Relaxed structures from a DFT study of interstitial H in amorphous In-Ga-Zn oxide (In:Ga:Zn = 3:1:1)

They can include metastable forms and reference structures, such as a clean host or a free molecule. Learned potentials proposed many of the starting structures, and made any amorphous part.

A periodic cell (Ga14HIn42O98Zn14, charge +1), relaxed in r2SCAN:
169
Lattice="12.9995 0 0 0 12.9995 0 0 0 12.9995" pbc="T T T"
O 5.028 5.567 0.1
O 2.405 2.439 0.153
O 12.517 2.364 0.176
In 0.838 4.07 0.349
In 1.719 11.338 0.389
O 8.118 6.693 0.475
In 9.14 4.477 0.552
O 8.699 9.462 0.666
O 8.838 12.577 0.723
In 12.772 8.86 0.839
Zn 3.79 1.206 0.907
O 9.682 2.441 0.885
In 5.592 3.866 1.105
Zn 6.936 8.587 1.104
O 3.6 10.428 1.069
O 11.327 10.77 1.081
Ga 5.263 11.292 1.12
O 2.456 4.865 1.352
O 0.27 6.899 1.41
O 10.958 7.907 1.562
O 0.972 0.034 1.711
Zn 4.883 6.703 1.719
O 3.116 7.738 1.817
O 4.852 12.905 1.805
O 7.462 4.212 1.923
In 11.478 2.378 1.958
O 0.895 10.216 1.998
O 12.498 4.39 2.067
Ga 1.852 6.403 2.128
O 6.573 10.431 2.061
Ga 11.604 6.181 2.23
O 4.483 2.505 2.284
O 9.93 5.306 2.334
In 9.999 9.666 2.413
Ga 9.051 0.012 2.523
O 10.857 0.435 2.608
In 12.358 11.863 2.608
O 6.393 7.504 2.694
In 8.241 6.466 2.796
O 7.721 1.158 3.012
O 4.78 5.147 2.958
In 2.793 9.655 2.979
In 3.076 3.884 3.191
In 5.557 0.985 3.487
O 9.019 11.394 3.485
In 8.025 3.194 3.584
In 1.807 0.488 3.671
O 9.128 8.229 3.656
O 1.485 2.61 3.779
O 1.61 5.612 3.802
O 11.2 2.958 3.923
O 11.617 10.273 3.941
O 11.787 6.59 4.057
In 7.072 10.769 4.068
O 2.409 11.455 4.072
In -0.001 4.071 4.184
O 1.54 8.741 4.432
O 4.357 9.446 4.433
O 7.664 5.246 4.509
Zn 5.923 8.159 4.454
O 3.682 0.854 4.613
O 0.059 12.669 4.552
O 6.154 2.816 4.66
O 5.849 12.267 4.676
In 5.534 4.99 4.909
In 0.561 6.989 5.047
Zn 10.373 11.353 5.063
In 10.634 8.093 5.164
Ga 10.514 1.984 5.29
In 0.657 10.486 5.314
O 8.801 2.607 5.42
O 3.571 4.101 5.394
O 6.965 9.366 5.519
In 3.984 11.68 5.484
O 5.122 6.905 5.769
O 10.295 0.185 5.86
In 3.362 8.418 6
Zn 8.764 5.168 6.11
In 3.276 2.165 6.194
O 0.105 4.877 6.157
O 9.874 9.862 6.188
Ga 6.942 2.388 6.294
O 12.406 8.218 6.421
O 11.914 2.271 6.463
O 2.006 6.97 6.55
O 9.458 6.978 6.477
In 12.751 0.329 6.624
O 2.477 10.282 6.565
O 1.855 0.683 6.713
Zn 8.252 8.743 6.767
O 12.452 11.264 6.852
O 7.406 0.796 7.115
In 2.602 5.068 7.106
O 5.141 2.148 7.219
O 7.229 4.048 7.171
Ga 9.17 0.375 7.336
Ga 11.898 3.979 7.261
O 10.096 4.372 7.321
O 4.489 11.881 7.515
O 2.301 3.152 7.991
O 4.494 5.276 8.024
In 5.622 6.98 7.955
In 10.923 10.43 8.003
In 0.171 7.313 8.141
O 7.511 7.541 8.168
O 4.02 8.405 8.161
In 5.606 0.417 8.352
Zn 5.482 3.749 8.431
O 9.462 11.921 8.391
In 3.187 10.464 8.524
In 9.562 6.874 8.61
O 9.606 1.601 8.747
In 8.647 3.486 8.702
O 12.724 0.635 8.795
In 1.943 1.087 8.768
O 9.595 9.037 8.755
O 1.621 5.926 8.878
O 12.362 3.742 9.023
O 11.554 6.622 9.254
O 1.25 8.768 9.251
Zn 2.736 7.481 9.43
O 1.989 11.997 9.396
Zn 11.495 1.905 9.556
O 6.721 2.853 9.606
O 3.998 0.978 9.779
O 9.092 5.17 9.845
O 6.742 12.44 9.781
In 1.364 4.098 9.867
O 11.887 10.623 9.925
Zn 0.134 12.045 9.881
In 8.82 12.838 10.15
Ga 8.512 9.351 10.174
O 6.694 9.5 10.164
O 5.895 6.312 10.39
O 4.177 10.639 10.484
O 1.509 2.033 10.617
O 3.426 4.332 10.694
In 11.363 4.986 10.65
Zn 0.131 9.171 10.733
Ga 5.946 11.082 10.694
Zn 3.335 12.353 10.783
O 8.831 7.714 10.945
Zn 5.625 8.175 11.017
O 10.823 2.903 11.115
O 3.562 7.367 11.161
In 3.562 2.381 11.327
In 7.723 5.97 11.346
O 8.961 10.857 11.276
Ga 6.866 2.566 11.407
Ga 4.388 5.694 11.397
O 10.529 0.113 11.486
O 0.332 4.85 11.521
O 8.069 1.224 11.56
H 11.436 2.713 11.865
O 11.643 8.937 12.021
In 11.178 11.137 11.959
O 0.199 12.103 11.98
O 7.562 4.082 12.182
O 10.492 5.654 12.424
O 1.424 9.39 12.375
In 0.922 1.019 12.539
O 5.339 2.402 12.462
O 6.298 11.356 12.52
O 2.887 12.899 12.531
Ga 9.495 1.078 12.691
In 9.934 7.702 12.728
In 3.338 8.649 12.827
O 5.417 8.463 12.906
Ga 8.079 11.063 12.992

A periodic cell (Ga14HIn42O98Zn14, charge +1), relaxed in HSE06:
169
Lattice="12.9995 0 0 0 12.9995 0 0 0 12.9995" pbc="T T T"
O 2.418 2.434 0.121
O 4.984 5.55 0.113
O 12.541 2.347 0.189
In 0.83 4.056 0.34
In 1.708 11.33 0.402
O 8.122 6.683 0.496
In 9.126 4.486 0.561
O 8.688 9.469 0.703
O 8.811 12.576 0.741
In 12.761 8.862 0.842
Zn 3.809 1.208 0.877
O 9.695 2.454 0.864
In 5.585 3.863 1.091
Zn 6.921 8.601 1.139
O 3.582 10.419 1.086
O 11.324 10.777 1.08
Ga 5.247 11.281 1.126
O 2.422 4.846 1.362
O 0.256 6.907 1.408
O 10.954 7.909 1.556
O 0.971 0.019 1.727
Zn 4.881 6.703 1.722
O 3.091 7.726 1.831
O 4.86 12.907 1.787
In 11.47 2.378 1.945
O 7.449 4.174 1.905
O 0.886 10.205 1.998
O 12.487 4.392 2.057
Ga 1.828 6.388 2.124
O 6.526 10.414 2.091
Ga 11.6 6.187 2.239
O 4.486 2.508 2.27
O 9.925 5.312 2.331
In 10.015 9.661 2.43
Ga 9.045 0.001 2.536
O 10.846 0.435 2.591
In 12.346 11.876 2.601
O 6.398 7.486 2.711
In 8.252 6.476 2.805
O 7.709 1.145 3.009
O 4.769 5.141 2.958
In 2.761 9.642 2.991
In 3.084 3.883 3.186
In 5.545 0.984 3.467
O 9.006 11.384 3.488
In 7.988 3.178 3.568
In 1.806 0.493 3.665
O 9.162 8.213 3.667
O 1.511 2.612 3.764
O 1.595 5.614 3.798
O 11.264 2.905 3.921
O 11.612 10.318 3.918
O 11.793 6.617 4.05
In 7.068 10.789 4.062
O 2.417 11.46 4.065
In 0.022 4.058 4.157
O 4.314 9.42 4.439
O 7.656 5.23 4.489
Zn 5.894 8.168 4.457
O 1.5 8.769 4.474
O 3.674 0.859 4.608
O 5.832 12.27 4.647
O 0.081 12.675 4.564
O 6.147 2.805 4.655
In 5.537 5 4.887
In 0.558 6.975 5.063
Zn 10.37 11.33 5.077
In 10.623 8.038 5.199
Ga 10.516 1.962 5.275
In 0.677 10.543 5.302
O 8.809 2.605 5.373
O 3.593 4.102 5.4
O 6.966 9.381 5.488
In 3.987 11.7 5.461
O 10.26 0.174 5.847
O 5.134 6.896 5.775
In 3.321 8.44 6.01
O 0.065 4.851 6.112
Zn 8.762 5.13 6.097
In 3.296 2.172 6.192
O 9.899 9.827 6.207
Ga 6.954 2.377 6.275
O 11.885 2.226 6.485
O 2.038 6.936 6.518
O 9.415 6.951 6.492
O 12.374 8.11 6.456
In 12.775 0.326 6.635
O 2.498 10.326 6.569
O 1.865 0.717 6.723
Zn 8.24 8.755 6.749
O 12.438 11.263 6.836
O 7.417 0.8 7.111
In 2.676 5.08 7.129
O 5.154 2.149 7.215
O 7.252 4.021 7.16
Ga 11.895 3.955 7.235
Ga 9.175 0.37 7.341
O 10.097 4.329 7.302
O 4.534 11.925 7.475
In 5.617 7.032 7.93
O 2.337 3.17 7.987
In 10.925 10.434 8.02
O 4.544 5.308 8.052
O 4.004 8.437 8.15
In 0.135 7.25 8.17
O 7.492 7.602 8.18
In 5.628 0.441 8.361
Zn 5.526 3.759 8.405
O 9.472 11.925 8.402
In 3.276 10.536 8.491
In 9.54 6.888 8.611
In 8.661 3.478 8.691
O 12.753 0.63 8.792
In 1.959 1.105 8.767
O 9.609 1.595 8.75
O 9.628 9.033 8.794
O 1.634 5.919 8.86
O 12.379 3.749 8.997
O 11.515 6.587 9.266
O 1.167 8.702 9.265
Zn 2.71 7.521 9.443
O 2.018 12.01 9.372
Zn 11.518 1.92 9.518
O 6.746 2.859 9.603
O 4.01 1 9.779
O 9.063 5.179 9.808
O 6.765 12.457 9.777
In 1.362 4.107 9.857
O 11.891 10.642 9.935
Zn 0.166 12.039 9.881
Ga 8.52 9.349 10.188
O 6.706 9.511 10.202
In 8.841 12.845 10.159
O 5.908 6.333 10.442
O 4.216 10.697 10.438
O 1.524 2.045 10.604
O 3.414 4.359 10.7
In 11.361 4.978 10.653
Zn 0.097 9.152 10.749
Ga 5.978 11.104 10.701
Zn 3.336 12.379 10.784
O 8.815 7.722 10.976
O 10.856 2.906 11.089
Zn 5.642 8.186 11.067
O 3.557 7.387 11.171
In 3.568 2.416 11.306
In 7.745 5.961 11.338
O 8.964 10.857 11.287
Ga 6.879 2.575 11.401
Ga 4.387 5.716 11.4
O 10.51 0.102 11.518
O 0.325 4.832 11.515
O 8.069 1.224 11.563
H 11.446 2.704 11.846
O 11.623 8.946 12.041
In 11.19 11.145 11.966
O 0.208 12.112 11.986
O 7.574 4.088 12.173
O 5.34 2.419 12.439
O 10.443 5.65 12.391
O 1.418 9.388 12.393
In 0.941 1.017 12.531
O 6.302 11.339 12.536
O 2.873 12.877 12.54
Ga 9.47 1.062 12.715
In 9.918 7.697 12.746
In 3.313 8.631 12.858
O 5.386 8.453 12.95
Ga 8.088 11.058 12.994

A periodic cell (Ga14HIn42O98Zn14, charge -1), relaxed in r2SCAN:
169
Lattice="12.9995 0 0 0 12.9995 0 0 0 12.9995" pbc="T T T"
Ga 8.053 11.022 0.021
O 5.031 5.574 0.11
O 12.507 2.311 0.181
O 2.437 2.412 0.163
In 0.832 4.007 0.383
In 1.699 11.306 0.408
O 8.093 6.655 0.506
In 9.104 4.581 0.63
O 9.76 2.583 0.719
O 8.673 9.399 0.683
O 8.936 12.418 0.66
Zn 3.836 1.202 0.907
In 12.745 8.875 0.859
In 5.704 3.85 1.027
Zn 6.91 8.548 1.1
O 3.585 10.405 1.107
O 11.367 10.771 1.145
Ga 5.244 11.265 1.156
O 2.463 4.883 1.301
O 0.252 6.918 1.447
O 10.937 7.91 1.592
O 0.999 12.978 1.703
Zn 4.877 6.675 1.76
O 3.13 7.724 1.833
O 4.827 12.877 1.845
In 11.427 2.363 1.942
O 7.478 4.25 2.022
O 0.894 10.185 2.032
O 12.468 4.39 2.056
Ga 1.847 6.401 2.118
O 6.548 10.389 2.089
O 4.594 2.522 2.247
Ga 11.602 6.198 2.282
Ga 9.048 0.007 2.357
O 9.919 5.351 2.435
In 9.985 9.685 2.418
O 10.833 0.444 2.564
O 6.394 7.506 2.724
In 12.365 11.903 2.682
In 8.238 6.487 2.931
O 7.743 1.165 2.96
O 4.813 5.159 3.002
In 2.746 9.654 3.022
In 3.146 3.883 3.13
In 5.592 0.983 3.491
O 1.565 2.574 3.539
O 9.044 11.412 3.471
In 8.027 3.181 3.644
In 1.82 0.468 3.666
O 9.157 8.258 3.717
O 1.642 5.571 3.758
O 11.227 2.918 3.94
O 11.672 10.305 4.001
In 0.087 3.945 4.09
O 11.803 6.59 4.119
In 7.117 10.794 4.073
O 2.284 11.425 4.163
O 1.601 8.6 4.443
Zn 5.904 8.207 4.467
O 4.337 9.493 4.467
O 12.96 12.984 4.485
O 3.703 0.834 4.596
O 7.651 5.257 4.625
O 6.177 2.794 4.715
O 5.838 12.248 4.664
In 5.515 4.987 4.972
In 0.591 6.846 5.113
Zn 10.379 11.367 5.071
In 10.673 8.101 5.218
Ga 10.543 1.978 5.341
O 3.578 4.046 5.371
O 8.826 2.607 5.453
O 6.983 9.385 5.521
In 0.552 10.182 5.483
In 3.959 11.642 5.461
O 5.114 6.943 5.775
O 10.271 0.172 5.87
O 0.387 4.594 6.035
In 3.351 8.363 6.005
In 3.345 2.127 6.212
Zn 8.761 5.143 6.243
O 9.874 9.873 6.212
O 12.512 8.374 6.349
Ga 6.989 2.376 6.351
O 9.49 6.987 6.544
In 12.791 0.358 6.577
O 11.859 2.297 6.585
O 2.044 6.895 6.572
O 2.454 10.204 6.609
O 1.906 0.661 6.702
Zn 8.257 8.729 6.776
O 12.416 11.309 6.839
O 7.363 0.706 7.056
In 2.568 4.98 7.107
Ga 11.969 4.123 7.247
H 12.039 5.969 7.249
Ga 9.121 0.295 7.324
O 5.176 2.136 7.26
O 7.303 3.987 7.275
O 10.115 4.375 7.444
O 4.502 11.857 7.493
O 4.54 5.209 7.916
O 2.377 3.085 8.043
In 5.588 6.964 7.991
In 10.896 10.463 8.035
In 12.984 7.163 8.222
O 7.476 7.55 8.157
O 3.983 8.38 8.223
In 5.617 0.391 8.36
O 9.35 11.851 8.415
Zn 5.555 3.745 8.471
In 3.231 10.462 8.52
O 9.576 1.51 8.677
In 9.526 6.87 8.703
O 12.767 0.629 8.762
In 1.954 1.048 8.768
O 9.591 9.026 8.783
In 8.751 3.441 8.882
O 1.624 5.865 8.894
O 12.43 3.778 9.02
O 1.052 8.642 9.265
Zn 11.502 1.959 9.353
Zn 2.621 7.477 9.435
O 1.968 11.943 9.399
O 11.434 6.763 9.641
O 6.733 2.819 9.663
O 3.995 0.914 9.78
In 1.388 4.057 9.901
O 8.896 5.245 9.896
Zn 0.098 12.057 9.907
O 6.725 12.512 9.873
O 11.818 10.666 9.961
O 6.682 9.551 10.134
Ga 8.505 9.383 10.189
In 8.84 12.837 10.206
O 5.813 6.351 10.387
O 4.181 10.619 10.485
O 1.536 1.989 10.636
O 10.488 3.007 10.738
O 3.454 4.301 10.718
In 11.378 4.952 10.743
Zn 12.945 9.113 10.718
Ga 5.939 11.112 10.725
Zn 3.29 12.311 10.8
O 8.707 7.762 11.02
Zn 5.568 8.236 10.969
O 3.475 7.362 11.177
O 10.677 0.218 11.323
In 3.587 2.336 11.319
O 8.959 10.874 11.293
Ga 4.331 5.717 11.425
In 7.606 5.99 11.411
Ga 6.905 2.507 11.453
O 8.264 1.331 11.564
O 0.346 4.797 11.559
O 0.196 12.089 12
Ga 10.015 1.799 12.074
O 11.564 9.008 12.077
In 11.125 11.257 12.057
O 7.431 4.082 12.3
O 1.393 9.37 12.393
O 5.354 2.294 12.467
O 10.509 5.666 12.501
O 2.897 12.861 12.549
In 0.936 0.995 12.564
O 6.264 11.326 12.551
In 9.915 7.708 12.73
O 5.401 8.46 12.875
In 3.308 8.63 12.855

A periodic cell (Ga14HIn42O98Zn14, charge -1), relaxed in HSE06:
169
Lattice="12.9995 0 0 0 12.9995 0 0 0 12.9995" pbc="T T T"
Ga 8.055 11.02 0.024
O 2.461 2.407 0.134
O 4.996 5.549 0.129
O 12.557 2.293 0.222
In 0.829 3.997 0.384
In 1.692 11.301 0.424
O 8.092 6.651 0.516
In 9.098 4.588 0.641
O 9.791 2.607 0.692
O 8.666 9.406 0.707
O 8.9 12.426 0.672
Zn 3.865 1.208 0.876
In 12.739 8.876 0.862
In 5.713 3.841 1.005
Zn 6.901 8.557 1.13
O 3.57 10.397 1.124
O 11.362 10.783 1.151
Ga 5.229 11.256 1.155
O 2.433 4.868 1.32
O 0.244 6.926 1.455
O 10.938 7.914 1.586
O 1.002 12.963 1.716
Zn 4.875 6.669 1.767
O 3.11 7.713 1.849
O 4.847 12.884 1.82
In 11.423 2.352 1.935
O 7.476 4.215 2.008
O 0.884 10.177 2.033
O 12.461 4.394 2.054
Ga 1.828 6.39 2.129
O 6.515 10.38 2.105
O 4.607 2.533 2.232
Ga 11.603 6.206 2.299
O 9.915 5.367 2.429
In 9.998 9.682 2.427
Ga 9.044 12.997 2.364
O 10.828 0.44 2.559
O 6.402 7.49 2.741
In 12.364 11.909 2.691
In 8.249 6.498 2.94
O 7.735 1.154 2.963
O 4.795 5.163 3.02
In 2.717 9.65 3.039
In 3.156 3.881 3.129
In 5.582 0.983 3.472
O 1.593 2.575 3.546
O 9.037 11.399 3.467
In 7.994 3.165 3.635
In 1.828 0.467 3.662
O 9.19 8.247 3.721
O 1.626 5.565 3.763
O 11.264 2.88 3.929
O 11.674 10.327 4.002
In 0.1 3.928 4.068
O 11.804 6.613 4.122
In 7.112 10.812 4.056
O 2.333 11.444 4.132
Zn 5.881 8.213 4.473
O 1.577 8.603 4.466
O 4.306 9.475 4.483
O 12.983 12.982 4.489
O 3.704 0.853 4.591
O 7.646 5.249 4.607
O 5.829 12.251 4.636
O 6.17 2.786 4.711
In 5.52 5.002 4.959
In 0.582 6.818 5.134
Zn 10.367 11.35 5.081
In 10.667 8.076 5.244
Ga 10.545 1.952 5.319
O 8.833 2.599 5.416
O 3.601 4.057 5.395
In 3.966 11.645 5.431
O 6.993 9.399 5.482
In 0.512 10.135 5.524
O 5.118 6.94 5.789
O 10.233 0.161 5.857
O 0.327 4.59 6.002
In 3.322 8.371 6.013
In 3.36 2.136 6.207
Zn 8.773 5.122 6.222
O 9.886 9.854 6.236
Ga 6.994 2.364 6.333
O 12.504 8.355 6.35
O 2.068 6.862 6.545
In 12.822 0.346 6.573
O 11.851 2.248 6.579
O 9.471 6.974 6.556
O 2.435 10.213 6.611
O 1.916 0.695 6.713
Zn 8.244 8.744 6.761
O 12.396 11.31 6.842
O 7.364 0.707 7.056
In 2.636 4.996 7.144
Ga 11.971 4.076 7.223
H 12.043 5.993 7.223
Ga 9.12 0.299 7.327
O 5.181 2.133 7.259
O 7.32 3.967 7.251
O 10.131 4.34 7.408
O 4.518 11.873 7.449
O 2.391 3.105 8.039
O 4.576 5.246 7.965
In 5.584 7.013 7.982
In 10.886 10.475 8.056
In 12.967 7.111 8.248
O 7.462 7.601 8.162
O 3.965 8.403 8.214
In 5.619 0.391 8.351
Zn 5.591 3.753 8.444
O 9.353 11.863 8.424
In 3.266 10.507 8.487
O 9.574 1.514 8.675
In 9.512 6.889 8.701
O 12.785 0.63 8.755
In 1.959 1.069 8.766
O 9.614 9.029 8.822
In 8.762 3.443 8.851
O 1.641 5.864 8.896
O 12.441 3.775 8.999
Zn 11.507 1.96 9.327
O 0.996 8.592 9.277
O 1.982 11.958 9.376
Zn 2.607 7.504 9.457
O 11.406 6.725 9.639
O 6.763 2.844 9.656
O 4 0.933 9.772
O 8.864 5.252 9.841
In 1.383 4.064 9.898
Zn 0.115 12.064 9.909
O 6.731 12.516 9.857
O 11.823 10.682 9.97
Ga 8.512 9.38 10.21
O 6.692 9.551 10.173
In 8.842 12.835 10.212
O 5.83 6.369 10.439
O 4.204 10.667 10.434
O 1.548 1.998 10.627
O 10.502 3.007 10.726
O 3.44 4.323 10.73
In 11.375 4.941 10.747
Zn 12.918 9.111 10.726
Ga 5.953 11.123 10.723
Zn 3.287 12.331 10.791
O 8.705 7.764 11.043
Zn 5.595 8.238 11.03
O 3.471 7.373 11.198
O 10.66 0.211 11.337
In 3.592 2.364 11.296
O 8.963 10.877 11.303
Ga 6.917 2.523 11.437
Ga 4.335 5.731 11.435
In 7.64 5.978 11.399
O 8.262 1.336 11.551
O 0.331 4.768 11.56
O 0.201 12.099 12.008
Ga 10.004 1.807 12.055
O 11.55 9.017 12.096
In 11.138 11.265 12.064
O 7.442 4.09 12.294
O 5.359 2.31 12.437
O 1.391 9.37 12.414
O 10.453 5.666 12.462
In 0.966 0.989 12.567
O 6.263 11.306 12.555
O 2.887 12.836 12.551
In 9.901 7.707 12.75
O 5.371 8.451 12.923
In 3.286 8.614 12.89

A periodic cell (Ga14HIn42O98Zn14, charge +1), relaxed in r2SCAN:
169
Lattice="12.9995 0 0 0 12.9995 0 0 0 12.9995" pbc="T T T"
Ga 8.073 11.04 0.001
O 5.036 5.549 0.108
O 12.566 2.318 0.237
O 2.44 2.403 0.179
In 1.718 11.311 0.421
O 8.122 6.659 0.483
In 0.937 3.932 0.585
In 9.126 4.556 0.574
O 8.681 9.406 0.65
O 8.981 12.433 0.637
O 9.754 2.541 0.752
In 12.761 8.865 0.846
Zn 3.841 1.185 0.906
In 5.648 3.843 1.081
Zn 6.923 8.567 1.119
O 3.6 10.409 1.095
O 11.368 10.754 1.105
Ga 5.264 11.265 1.136
O 2.52 4.897 1.395
O 0.281 6.887 1.415
O 10.957 7.904 1.559
O 0.993 0 1.727
Zn 4.888 6.671 1.742
O 4.862 12.879 1.822
O 3.13 7.727 1.855
In 11.425 2.372 1.964
O 7.481 4.219 1.958
O 0.903 10.185 2.032
O 12.496 4.383 2.114
O 6.556 10.387 2.078
Ga 1.852 6.416 2.18
Ga 9.059 0.007 2.346
O 4.527 2.506 2.275
Ga 11.614 6.203 2.253
O 9.944 5.337 2.357
In 9.982 9.678 2.387
O 10.851 0.448 2.636
In 12.351 11.874 2.633
O 6.393 7.486 2.716
O 7.745 1.15 2.95
In 8.25 6.474 2.85
O 4.811 5.141 2.999
In 2.785 9.64 3.007
In 3.135 3.876 3.236
O 9.037 11.408 3.442
In 5.586 0.973 3.482
In 8.031 3.164 3.597
In 1.825 0.473 3.676
O 1.502 2.609 3.711
O 9.127 8.255 3.661
O 1.61 5.594 3.833
O 11.174 2.956 3.937
O 11.637 10.27 3.971
O 11.785 6.62 4.071
In 7.113 10.787 4.055
O 2.402 11.44 4.102
In 0.004 4.025 4.207
O 7.681 5.228 4.54
Zn 5.9 8.171 4.464
O 1.548 8.7 4.468
O 4.337 9.441 4.469
O 3.696 0.857 4.602
O 0.064 12.688 4.557
O 6.163 2.796 4.673
O 5.854 12.256 4.669
In 5.563 4.989 4.943
Zn 10.343 11.35 5.03
In 0.548 6.956 5.089
In 10.632 8.113 5.169
Ga 10.507 1.933 5.284
In 0.637 10.457 5.325
O 8.802 2.578 5.436
O 3.586 4.09 5.429
O 6.949 9.388 5.503
In 4.002 11.645 5.483
O 5.106 6.903 5.793
O 10.291 0.148 5.872
In 3.33 8.399 6.022
Zn 8.778 5.13 6.139
In 3.305 2.142 6.205
O 0.098 4.855 6.163
O 9.861 9.872 6.191
Ga 6.954 2.36 6.304
O 11.917 2.255 6.447
O 12.394 8.205 6.445
O 9.434 6.973 6.454
In 12.759 0.313 6.619
O 1.981 6.947 6.611
O 2.461 10.265 6.585
O 1.869 0.682 6.712
Zn 8.232 8.766 6.743
O 12.465 11.253 6.878
O 7.361 0.73 7.074
In 2.612 5.059 7.14
O 5.145 2.142 7.241
O 7.243 4.012 7.195
Ga 9.119 0.303 7.318
Ga 11.889 3.952 7.261
O 10.1 4.365 7.375
O 4.478 11.874 7.522
O 2.301 3.141 8.006
In 5.594 6.986 7.982
In 10.909 10.445 8.015
O 4.488 5.263 8.072
O 7.474 7.587 8.145
In 0.137 7.302 8.173
O 3.984 8.391 8.194
In 5.604 0.403 8.363
Zn 5.521 3.748 8.428
O 9.382 11.866 8.403
In 3.175 10.462 8.533
In 9.497 6.901 8.577
O 9.579 1.546 8.661
O 12.748 0.638 8.775
In 1.954 1.047 8.771
In 8.662 3.43 8.757
O 9.601 9.03 8.763
O 12.364 3.75 9.031
O 1.577 5.908 8.953
O 11.492 6.612 9.244
O 1.197 8.753 9.283
O 1.966 11.975 9.421
Zn 11.451 1.844 9.5
Zn 2.693 7.492 9.467
O 6.713 2.829 9.625
O 3.983 0.957 9.783
In 1.354 4.031 9.822
O 8.972 5.217 9.806
O 6.713 12.485 9.849
Zn 0.099 12.06 9.904
O 11.843 10.654 9.95
Ga 8.512 9.363 10.172
O 6.689 9.518 10.158
In 8.811 12.808 10.19
O 5.843 6.332 10.396
In 11.124 4.969 10.526
O 4.169 10.621 10.487
O 1.516 2.005 10.631
Ga 5.932 11.086 10.71
O 3.322 4.342 10.79
Zn 0.08 9.22 10.75
Zn 3.32 12.328 10.801
O 10.584 2.945 10.867
O 8.778 7.723 10.954
Zn 5.608 8.203 11.019
O 3.505 7.354 11.2
O 10.663 0.203 11.291
In 3.574 2.369 11.325
O 8.972 10.858 11.271
Ga 6.899 2.529 11.425
Ga 4.352 5.701 11.421
In 7.659 5.986 11.373
O 8.22 1.304 11.543
O 0.14 4.415 11.623
H 12.656 3.562 11.704
O 11.615 8.97 12.038
In 11.126 11.228 12.018
O 0.197 12.078 12.009
Ga 9.944 1.726 12.119
O 7.521 4.086 12.209
O 10.486 5.671 12.37
O 1.417 9.379 12.395
O 5.351 2.353 12.455
O 6.282 11.321 12.534
O 2.895 12.873 12.549
In 0.943 0.973 12.559
In 9.928 7.718 12.711
O 5.408 8.435 12.912
In 3.327 8.634 12.863
